Relaxed structures: I4/mmm Sr4P2O(001) on Pm-3m BaSnO3(100)

4 cells of Sr4P2O(001) on 5 of BaSnO3(100), with [100] along [012]; the film is strained by −3.9% and −3.9% in the plane and +2.1% along its normal. The learned potential PET-MAD placed the film on the substrate, for up to three pairs of terminations. DFT then relaxed up to 6 Å on each side of the interface, with the rest of the substrate held and the rest of the film rigid, and the same atoms of each slab alone.

The interface (25 Ba, 87 O, 24 P, 25 Sn and 48 Sr atoms), relaxed in r2SCAN+rVV10:
209
Lattice="4.1233 8.2465 0 -8.2465 4.1233 0 0 0 56" pbc="T T F"
O -2.065 2.06 6.513
O -6.188 6.183 6.513
O -2.065 6.183 6.513
O 2.059 6.183 6.513
O -2.065 10.307 6.513
Ba -8.245 4.122 6.637
Ba -4.122 4.122 6.637
Ba 0.001 4.122 6.637
Ba -4.122 8.245 6.637
Ba 0.001 8.245 6.637
Sn -2.063 2.059 8.552
O 0 2.06 8.573
O -6.184 4.122 8.574
O -2.061 4.122 8.574
Sn -6.186 6.183 8.552
O -4.123 6.183 8.573
Sn -2.063 6.183 8.552
O 0 6.183 8.573
Sn 2.061 6.183 8.552
O -6.184 8.245 8.574
O -2.061 8.245 8.574
O 2.062 8.245 8.574
O -4.123 10.307 8.573
Sn -2.063 10.306 8.552
O 0 10.307 8.573
O -2.063 2.062 10.623
O -6.186 6.185 10.623
O -2.063 6.185 10.623
O 2.061 6.185 10.623
O -2.063 10.309 10.623
Ba -4.126 4.12 10.652
Ba -0.003 4.12 10.652
Ba -4.126 8.244 10.652
Ba -0.002 8.244 10.652
Ba 4.121 8.244 10.652
O -4.123 2.062 12.686
Sn -2.062 2.062 12.686
O 0 2.062 12.686
O -6.185 4.123 12.686
O -2.062 4.123 12.686
O 2.062 4.123 12.686
Sn -6.185 6.185 12.686
O -4.123 6.185 12.686
Sn -2.062 6.185 12.686
O 0 6.185 12.686
Sn 2.062 6.185 12.686
O -2.062 8.247 12.686
O 2.062 8.246 12.686
O -4.123 10.308 12.686
Sn -2.062 10.308 12.686
Ba 0 0 14.748
O -2.062 2.062 14.748
Ba -4.123 4.123 14.748
Ba 0 4.123 14.748
O -6.185 6.185 14.748
O -2.062 6.185 14.748
O 2.062 6.185 14.748
Ba -4.123 8.246 14.748
Ba 0 8.246 14.748
O -2.062 10.308 14.748
O -4.123 2.062 16.809
Sn -2.062 2.062 16.809
O 0 2.062 16.809
O -6.185 4.123 16.809
O -2.062 4.123 16.809
O 2.062 4.123 16.809
Sn -6.185 6.185 16.809
O -4.123 6.185 16.809
Sn -2.062 6.185 16.809
O 0 6.185 16.809
Sn 2.062 6.185 16.809
O -2.062 8.247 16.809
O 2.062 8.246 16.809
O -4.123 10.308 16.809
Sn -2.062 10.308 16.809
Ba 0 0 18.871
O -2.062 2.062 18.871
Ba -4.123 4.123 18.871
Ba 0 4.123 18.871
O -6.185 6.185 18.871
O -2.062 6.185 18.871
O 2.062 6.185 18.871
Ba -4.123 8.246 18.871
Ba 0 8.246 18.871
O -2.062 10.308 18.871
O -4.135 2.07 20.948
O -6.197 4.132 20.943
Sn -6.176 6.197 20.944
O -4.109 6.183 20.936
Sn -2.045 6.173 20.948
O 0.004 6.173 20.912
Sn 2.064 6.185 20.888
O -6.175 8.249 20.921
O -2.048 8.248 20.942
O 2.061 8.248 20.885
O -4.117 10.302 20.903
Sn -2.068 10.314 20.938
Sn -2.069 2.05 20.953
O 0.002 2.068 20.954
O -2.056 4.107 20.962
Ba -8.215 4.163 22.939
O 2.082 6.247 22.896
Ba -4.066 8.191 22.948
O -2.073 1.955 23.038
Ba -4.131 4.136 22.999
Ba -0.038 4.074 22.998
O -6.152 6.231 23.017
O -2.017 6.192 23.02
Ba -0.032 8.28 22.965
O -2.111 10.31 23.029
O 0.02 1.958 24.927
O -2.177 4.088 24.886
Sn 2.049 6.175 24.858
O 0.064 6.275 25.035
O -6.047 8.32 25.012
O -6.15 4.168 25.053
O -4.092 6.191 25.051
Sn -6.185 6.265 25.139
O -2.053 8.215 25.059
O -4.194 10.346 25.138
Sn -2.075 10.327 25.114
O -0.012 10.259 25.066
Sn -2.028 2.087 25.18
Sn -1.994 6.087 25.158
O 2.067 8.154 25.254
Sr -8.166 4.239 26.699
Sr -3.999 8.181 26.683
Sr -4.139 4.103 26.825
Sr -0.059 8.269 26.758
P -2.245 10.351 27.712
P -2.066 1.949 27.776
P -1.933 6.058 27.79
P -6.059 6.354 27.787
Sr 0.151 4.068 28.794
O 1.382 6.213 29.831
Sr -3.837 6.273 30.18
Sr 2.381 8.393 30.26
Sr -2.586 3.307 30.469
Sr -6.822 5.305 30.485
Sr -0.725 7.061 30.451
Sr -4.9 9.27 30.49
Sr -1.637 10.322 30.477
O -0.611 2.178 30.718
O -4.743 4.179 30.771
O -2.763 8.274 30.777
P -1.684 5.207 32.543
P -5.807 7.268 32.543
P 0.378 9.33 32.543
P -3.745 11.392 32.543
Sr -0.654 2.115 33.176
Sr -4.778 4.176 33.176
Sr 1.407 6.238 33.176
Sr -2.716 8.299 33.176
Sr -1.686 5.206 35.608
Sr -5.809 7.268 35.608
Sr 0.376 9.33 35.608
Sr -3.747 11.391 35.608
P -0.654 2.113 36.241
P -4.778 4.175 36.241
P 1.407 6.236 36.241
P -2.716 8.298 36.241
Sr -2.716 3.145 38.465
Sr 0.376 4.176 38.464
Sr -6.839 5.206 38.465
O -1.686 5.207 38.463
Sr -3.747 6.238 38.464
O -5.809 7.268 38.463
Sr -0.654 7.268 38.465
Sr 2.438 8.3 38.464
Sr -4.777 9.33 38.465
O 0.376 9.33 38.463
Sr -1.686 10.361 38.464
O -3.748 11.392 38.463
P -0.653 2.114 40.688
P -4.776 4.176 40.688
P 1.409 6.237 40.688
P -2.714 8.299 40.688
Sr -1.685 5.207 41.32
Sr -5.808 7.269 41.32
Sr 0.377 9.33 41.32
Sr -3.747 11.392 41.32
Sr -0.655 2.114 43.752
Sr -4.778 4.176 43.752
Sr 1.407 6.237 43.752
Sr -2.717 8.299 43.752
P -1.685 5.205 44.385
P -5.809 7.267 44.385
P 0.376 9.329 44.385
P -3.747 11.39 44.385
Sr -2.722 3.141 46.689
Sr 0.374 4.176 46.684
Sr -6.845 5.203 46.689
Sr -3.749 6.237 46.684
Sr -0.66 7.265 46.689
Sr 2.436 8.299 46.684
Sr -4.783 9.326 46.689
Sr -1.687 10.36 46.684
O -0.658 2.115 46.919
O -4.782 4.177 46.919
O 1.403 6.238 46.919
O -2.72 8.3 46.919
P -1.688 5.204 48.874
P -5.811 7.266 48.874
P 0.374 9.327 48.874
P -3.75 11.389 48.874
Sr -0.659 2.125 49.477
Sr -4.783 4.186 49.477
Sr 1.402 6.248 49.477
Sr -2.721 8.31 49.477

The strained slab of I4/mmm Sr4P2O(001) alone (12 O, 24 P and 48 Sr atoms), relaxed in r2SCAN+rVV10:
84
Lattice="4.1233 8.2465 0 -8.2465 4.1233 0 0 0 35.84" pbc="T T F"
Sr -0.587 2.103 6.919
Sr -4.712 4.165 6.92
Sr 1.473 6.227 6.921
Sr -2.648 8.288 6.921
P -1.618 5.196 7.472
P -5.741 7.258 7.471
P 0.443 9.318 7.471
P -3.68 11.38 7.473
O -0.587 2.103 9.449
O -4.71 4.164 9.45
O 1.475 6.226 9.453
O -2.649 8.287 9.455
Sr -2.754 2.922 9.682
Sr 0.232 4.27 9.685
Sr -6.666 5.408 9.684
Sr -3.467 6.12 9.687
Sr -0.481 7.469 9.686
Sr 2.717 8.182 9.686
Sr -4.816 9.107 9.684
Sr -1.83 10.456 9.686
P -1.616 5.195 12.007
P -5.739 7.257 12.007
P 0.446 9.319 12.007
P -3.678 11.38 12.007
Sr -0.587 2.103 12.64
Sr -4.71 4.165 12.64
Sr 1.475 6.227 12.64
Sr -2.648 8.288 12.64
Sr -1.618 5.195 15.072
Sr -5.742 7.257 15.072
Sr 0.443 9.318 15.072
Sr -3.68 11.38 15.072
P -0.587 2.102 15.705
P -4.71 4.163 15.705
P 1.475 6.225 15.705
P -2.649 8.287 15.705
Sr -2.648 3.134 17.928
Sr 0.443 4.165 17.928
Sr -6.772 5.195 17.928
O -1.618 5.196 17.927
Sr -3.68 6.227 17.928
O -5.742 7.257 17.927
Sr -0.587 7.257 17.928
Sr 2.505 8.288 17.928
Sr -4.71 9.318 17.928
O 0.443 9.319 17.927
Sr -1.618 10.35 17.928
O -3.68 11.381 17.927
P -0.585 2.103 20.151
P -4.709 4.165 20.151
P 1.476 6.226 20.151
P -2.647 8.288 20.151
Sr -1.617 5.196 20.784
Sr -5.741 7.257 20.784
Sr 0.444 9.319 20.784
Sr -3.679 11.381 20.784
Sr -0.587 2.103 23.216
Sr -4.711 4.164 23.216
Sr 1.474 6.226 23.216
Sr -2.649 8.288 23.216
P -1.618 5.194 23.849
P -5.741 7.256 23.849
P 0.444 9.318 23.849
P -3.68 11.379 23.849
Sr 0.442 4.164 26.148
Sr -3.681 6.226 26.148
Sr 2.504 8.287 26.148
Sr -1.62 10.349 26.148
Sr -2.654 3.13 26.152
Sr -6.777 5.192 26.152
Sr -0.592 7.253 26.152
Sr -4.716 9.315 26.152
O -0.591 2.104 26.383
O -4.714 4.165 26.383
O 1.471 6.227 26.383
O -2.653 8.289 26.383
P -1.621 5.193 28.338
P -5.744 7.254 28.338
P 0.441 9.316 28.338
P -3.682 11.378 28.338
Sr -0.592 2.114 28.941
Sr -4.715 4.175 28.941
Sr 1.47 6.237 28.941
Sr -2.654 8.299 28.941

The interface (25 Ba, 87 O, 24 P, 25 Sn and 48 Sr atoms), relaxed in r2SCAN+rVV10:
209
Lattice="4.1233 8.2465 0 -8.2465 4.1233 0 0 0 57.6" pbc="T T F"
Sn -2.063 2.06 7.222
O -0.001 2.059 7.204
O -6.182 4.122 7.204
O -2.059 4.122 7.204
Sn -6.187 6.184 7.222
O -4.124 6.182 7.204
Sn -2.063 6.184 7.222
O -0.001 6.182 7.204
Sn 2.06 6.184 7.222
O -6.182 8.245 7.204
O -2.059 8.245 7.204
O 2.064 8.245 7.204
O -4.124 10.306 7.204
Sn -2.063 10.307 7.222
O -0.001 10.306 7.204
O -2.062 2.061 9.248
Ba -4.125 4.12 9.195
Ba -0.002 4.12 9.195
O -6.185 6.184 9.248
O -2.062 6.184 9.248
O 2.062 6.184 9.248
Ba -4.125 8.243 9.195
Ba -0.002 8.243 9.195
Ba 4.122 8.243 9.195
O -2.062 10.307 9.248
O -4.123 2.061 11.305
Sn -2.061 2.06 11.31
O 0.001 2.061 11.305
O -6.183 4.122 11.305
O -2.059 4.122 11.305
Sn -6.184 6.183 11.31
O -4.123 6.184 11.305
Sn -2.061 6.183 11.31
O 0.001 6.184 11.305
Sn 2.062 6.183 11.31
O -6.183 8.245 11.305
O -2.059 8.245 11.305
O 2.064 8.245 11.305
O -4.122 10.308 11.305
Sn -2.061 10.306 11.31
Ba 0 0 13.365
O -2.062 2.062 13.365
Ba -4.123 4.123 13.365
Ba 0 4.123 13.365
O -6.185 6.185 13.365
O -2.062 6.185 13.365
O 2.062 6.185 13.365
Ba -4.123 8.246 13.365
Ba 0 8.246 13.365
O -2.062 10.308 13.365
O -4.123 2.062 15.427
Sn -2.062 2.062 15.427
O 0 2.062 15.427
O -6.185 4.123 15.427
O -2.062 4.123 15.427
O 2.062 4.123 15.427
Sn -6.185 6.185 15.427
O -4.123 6.185 15.427
Sn -2.062 6.185 15.427
O 0 6.185 15.427
Sn 2.062 6.185 15.427
O -2.062 8.247 15.427
O 2.062 8.246 15.427
O -4.123 10.308 15.427
Sn -2.062 10.308 15.427
Ba 0 0 17.488
O -2.062 2.062 17.488
Ba -4.123 4.123 17.488
Ba 0 4.123 17.488
O -6.185 6.185 17.488
O -2.062 6.185 17.488
O 2.062 6.185 17.488
Ba -4.123 8.246 17.488
Ba 0 8.246 17.488
O -2.062 10.308 17.488
O -4.123 2.062 19.55
Sn -2.062 2.062 19.55
O 0 2.062 19.55
O -6.185 4.123 19.55
O -2.062 4.123 19.55
O 2.062 4.123 19.55
Sn -6.185 6.185 19.55
O -4.123 6.185 19.55
Sn -2.062 6.185 19.55
O 0 6.185 19.55
Sn 2.062 6.185 19.55
O -2.062 8.247 19.55
O 2.062 8.246 19.55
O -4.123 10.308 19.55
Sn -2.062 10.308 19.55
O -2.082 2.071 21.626
Ba -4.106 4.112 21.58
Ba -0.017 4.135 21.58
O -6.184 6.185 21.581
O -2.041 6.176 21.627
O 2.071 6.206 21.627
Ba 0.001 8.247 21.582
Ba 4.112 8.23 21.58
Ba -4.112 8.264 21.58
O -2.07 10.288 21.626
O -0.017 2.063 23.59
O -6.184 4.107 23.592
O 2.063 4.141 23.592
Sn -6.186 6.186 23.592
O -4.106 6.186 23.594
Sn -2.05 2.022 23.713
O -4.082 2.071 23.691
Sn -2.072 6.225 23.713
O -0.038 6.176 23.692
Sn 2.023 6.174 23.713
O 2.072 8.207 23.692
O -2.069 8.286 23.691
Sn -2.02 10.319 23.712
O -2.061 4.124 23.798
O -4.122 10.308 23.798
Ba -0.049 3.956 25.603
Ba -8.073 4.076 25.597
Ba -4.081 4.299 25.597
O -6.188 6.186 25.564
Ba 0.003 8.247 25.626
Ba -4.294 8.29 25.602
O -1.902 1.88 25.798
O 1.884 6.028 25.799
O -2.216 6.366 25.798
O -1.877 10.465 25.797
Sr -1.399 1.398 28.22
Sr 1.411 5.533 28.227
Sr -2.7 6.843 28.226
Sr -1.391 10.958 28.219
P -6.147 6.175 28.845
P -2.019 4.126 28.975
P 0.018 8.25 28.968
P -4.109 10.308 28.976
Sr 0.078 3.1 31.11
Sr -7.205 4.164 31.116
Sr -4.143 5.137 31.115
Sr -5.113 8.202 31.115
Sr -3.082 2.1 31.299
Sr -0.989 6.144 31.301
Sr 2.121 7.233 31.3
Sr -2.069 9.257 31.299
O -1.017 1.076 31.424
O -5.176 3.079 31.426
O 1.103 5.164 31.417
O -3.055 7.167 31.419
P -2.035 4.121 33.402
P -6.159 6.183 33.402
P 0.026 8.245 33.402
P -4.097 10.306 33.402
Sr -1.006 1.029 34.035
Sr -5.129 3.091 34.035
Sr 1.056 5.153 34.035
Sr -3.068 7.214 34.035
Sr -2.038 4.121 36.466
Sr -6.161 6.183 36.466
Sr 0.024 8.244 36.466
Sr -4.099 10.306 36.466
P -1.006 1.028 37.1
P -5.13 3.089 37.1
P 1.055 5.151 37.1
P -3.068 7.213 37.1
Sr -3.068 2.059 39.323
Sr 0.024 3.091 39.323
Sr -7.191 4.121 39.323
O -2.038 4.122 39.322
Sr -4.099 5.153 39.323
O -6.161 6.183 39.322
Sr -1.006 6.183 39.323
Sr 2.086 7.214 39.323
Sr -5.129 8.244 39.323
O 0.024 8.245 39.322
Sr -2.038 9.276 39.323
O -4.099 10.306 39.322
P -1.005 1.029 41.546
P -5.128 3.091 41.546
P 1.057 5.152 41.546
P -3.066 7.214 41.546
Sr -2.037 4.122 42.179
Sr -6.16 6.183 42.179
Sr 0.025 8.245 42.179
Sr -4.099 10.307 42.179
Sr -1.007 1.029 44.611
Sr -5.13 3.09 44.611
Sr 1.055 5.152 44.611
Sr -3.068 7.214 44.611
P -2.037 4.12 45.244
P -6.161 6.182 45.244
P 0.024 8.244 45.244
P -4.099 10.305 45.244
Sr -3.074 2.056 47.547
Sr 0.023 3.09 47.542
Sr -7.197 4.118 47.547
Sr -4.101 5.152 47.542
Sr -1.012 6.179 47.547
Sr 2.084 7.213 47.542
Sr -5.135 8.241 47.547
Sr -2.039 9.275 47.542
O -1.01 1.03 47.778
O -5.134 3.091 47.778
O 1.051 5.153 47.778
O -3.072 7.215 47.778
P -2.04 4.119 49.733
P -6.163 6.18 49.733
P 0.022 8.242 49.733
P -4.102 10.304 49.733
Sr -1.011 1.04 50.336
Sr -5.135 3.101 50.336
Sr 1.05 5.163 50.336
Sr -3.073 7.224 50.336
